Relaxed structures: R-3c LaAlO3(01-12) on Fm-3m AgCl(100)

1 cell of LaAlO3(01-12) on 2 of AgCl(100), with [2-1-10] along [001]; the film is strained by +3.0% and +2.9% in the plane and −1.8% along its normal. The learned potential PET-MAD placed the film on the substrate, for up to three pairs of terminations. DFT then relaxed up to 6 Å on each side of the interface, with the rest of the substrate held and the rest of the film rigid, and the same atoms of each slab alone.

The interface (16 Ag, 10 Al, 16 Cl, 10 La and 30 O atoms), relaxed in r2SCAN+rVV10:
82
Lattice="3.8906 3.8906 0 -3.8906 3.8906 0 0 0 53.76" pbc="T T F"
Cl 0.009 0.025 6.986
Cl 0.009 3.916 6.986
Ag -1.936 1.965 7.196
Ag 1.954 1.965 7.196
Ag -3.868 3.911 9.766
Ag 0.022 3.911 9.766
Cl -1.923 1.969 9.895
Cl 1.968 1.969 9.895
Cl 0 0 12.614
Ag -1.945 1.945 12.614
Ag 1.945 1.945 12.614
Cl 0 3.891 12.614
Ag 0 0 15.365
Cl -1.945 1.945 15.365
Cl 1.945 1.945 15.365
Ag 0 3.891 15.365
Cl 0 0 18.116
Ag -1.945 1.945 18.116
Ag 1.945 1.945 18.116
Cl 0 3.891 18.116
Ag 0 0 20.867
Cl -1.945 1.945 20.867
Cl 1.945 1.945 20.867
Ag 0 3.891 20.867
Ag -1.445 1.84 23.393
Cl 0.244 3.953 23.628
Cl -3.635 3.664 23.675
Ag -1.862 5.748 23.708
Cl -1.504 1.844 25.974
Ag -0.11 6.059 26.064
Cl 1.407 1.772 27.041
Ag 2.682 3.835 28.1
O 0.533 5.098 28.259
La -1.016 3.469 28.359
O -1.104 1.503 29.919
O -3.03 3.489 29.881
Al 0.732 5.446 30.014
Al 0.774 1.438 30.259
O 0.708 3.328 30.255
O -1.229 5.339 30.278
La 2.673 3.413 31.872
O 0.902 5.532 31.888
O 0.581 1.259 32.014
La -1.183 3.397 31.971
O 0.838 3.416 33.627
O -1.198 5.266 33.668
Al 0.738 1.449 33.823
Al 0.745 5.364 33.79
O -1.205 1.562 33.928
O -3.253 3.4 33.959
O 0.867 1.624 35.658
La -1.194 3.41 35.659
La 2.674 3.396 35.659
O 0.609 5.185 35.66
O -1.21 1.358 37.391
O -3.047 3.409 37.361
Al 0.735 1.463 37.515
Al 0.735 5.354 37.515
O -1.212 5.46 37.639
O 0.63 3.407 37.669
O 0.601 1.302 39.371
La -1.224 3.404 39.37
La 2.689 3.418 39.369
O 0.859 5.522 39.369
O 0.837 3.416 41.072
O -1.217 5.256 41.102
Al 0.728 1.471 41.225
Al 0.727 5.361 41.226
O -1.219 1.577 41.35
O -3.268 3.415 41.38
O 0.892 1.656 43.004
La -1.228 3.433 43.029
La 2.674 3.448 43.196
O 0.592 5.196 43.152
Al 0.75 1.507 44.747
O -1.142 1.499 44.816
O -3.114 3.496 44.796
O 0.594 3.333 45.096
Al 0.583 5.232 45.058
O -1.311 5.275 45.084
La -1.473 3.167 46.533
O 0.932 5.584 46.795

The strained slab of R-3c LaAlO3(01-12) alone (10 Al, 10 La and 30 O atoms), relaxed in r2SCAN+rVV10:
50
Lattice="3.8906 3.8906 0 -3.8906 3.8906 0 0 0 32" pbc="T T F"
O 0.505 5.096 6.708
La -0.998 3.602 6.983
O -1.112 1.561 8.418
O -3.024 3.498 8.392
Al 0.847 5.459 8.445
O 0.7 3.333 8.731
O -1.273 5.327 8.71
Al 0.722 1.431 8.769
La 2.68 3.381 10.32
O 0.877 5.529 10.355
O 0.572 1.264 10.512
La -1.193 3.399 10.479
O 0.835 3.416 12.11
O -1.204 5.266 12.154
Al 0.728 1.45 12.313
Al 0.742 5.358 12.27
O -1.212 1.562 12.412
O -3.261 3.399 12.442
O 0.859 1.624 14.142
La -1.202 3.41 14.142
La 2.666 3.396 14.142
O 0.601 5.184 14.144
O -3.054 3.408 15.845
O -1.217 1.358 15.874
Al 0.727 1.462 15.998
Al 0.728 5.353 15.998
O -1.22 5.46 16.122
O 0.623 3.407 16.152
O 0.594 1.301 17.854
La -1.232 3.403 17.853
La 2.682 3.417 17.852
O 0.852 5.522 17.852
O 0.829 3.416 19.555
O -1.225 5.256 19.585
Al 0.72 1.47 19.709
Al 0.72 5.36 19.709
O -1.227 1.577 19.833
O -3.275 3.414 19.863
O 0.884 1.656 21.487
La -1.236 3.433 21.513
O 0.585 5.195 21.635
La 2.666 3.448 21.679
Al 0.742 1.507 23.23
O -1.15 1.499 23.299
O -3.121 3.495 23.28
Al 0.576 5.231 23.542
O 0.587 3.332 23.579
O -1.319 5.275 23.568
La -1.48 3.167 25.016
O 0.924 5.583 25.278
